Relaxed crystal structures

Cs2CaTe2 (Ibam), relaxed in r2SCAN+rVV10:
{"group": "Ibam", "cell": {"a": 8.306, "b": 15.385, "c": 7.681}, "sites": [["Cs", "8j", 0.1577, 0.3524, 0], ["Ca", "4a", 0, 0, 0.25], ["Te", "8j", 0.2034, 0.1066, 0]]}

Cs2CaTe2 (Ibam), relaxed in r2SCAN:
{"group": "Ibam", "cell": {"a": 8.444, "b": 15.482, "c": 7.756}, "sites": [["Cs", "8j", 0.1553, 0.3525, 0], ["Ca", "4a", 0, 0, 0.25], ["Te", "8j", 0.2021, 0.1052, 0]]}

Cs2BaTe2 (Ibam), relaxed in r2SCAN+rVV10:
{"group": "Ibam", "cell": {"a": 9.119, "b": 14.998, "c": 8.176}, "sites": [["Cs", "8j", 0.137, 0.3558, 0], ["Ba", "4a", 0, 0, 0.25], ["Te", "8j", 0.2271, 0.1106, 0]]}

La2SbTe2 (Ibam), relaxed in r2SCAN+rVV10:
{"group": "Ibam", "cell": {"a": 9.246, "b": 12.299, "c": 6.256}, "sites": [["La", "8j", 0.271, 0.1177, 0], ["Sb", "4a", 0, 0, 0.25], ["Te", "8j", 0.1296, 0.3583, 0]]}

Y2SbTe2 (Ibam), relaxed in r2SCAN:
{"group": "Ibam", "cell": {"a": 8.999, "b": 11.614, "c": 6.014}, "sites": [["Y", "8j", 0.2683, 0.1143, 0], ["Sb", "4a", 0, 0, 0.25], ["Te", "8j", 0.1238, 0.3554, 0]]}

Cs2MgTe2 (P-4m2), relaxed in r2SCAN+rVV10:
{"group": "P-4m2", "cell": {"a": 4.928, "c": 8.38}, "sites": [["Cs", "2g", 0, 0.5, 0.6542], ["Mg", "1a", 0, 0, 0], ["Te", "2g", 0, 0.5, 0.1797]]}

Cs2MgTe2 (P42/mcm), relaxed in r2SCAN+rVV10:
{"group": "P4_2/mcm", "cell": {"a": 7.738, "c": 7.311}, "sites": [["Cs", "4j", 0.304, 0.304, 0.5], ["Mg", "2b", 0, 0, 0.25], ["Te", "4i", 0.1967, 0.1967, 0]]}
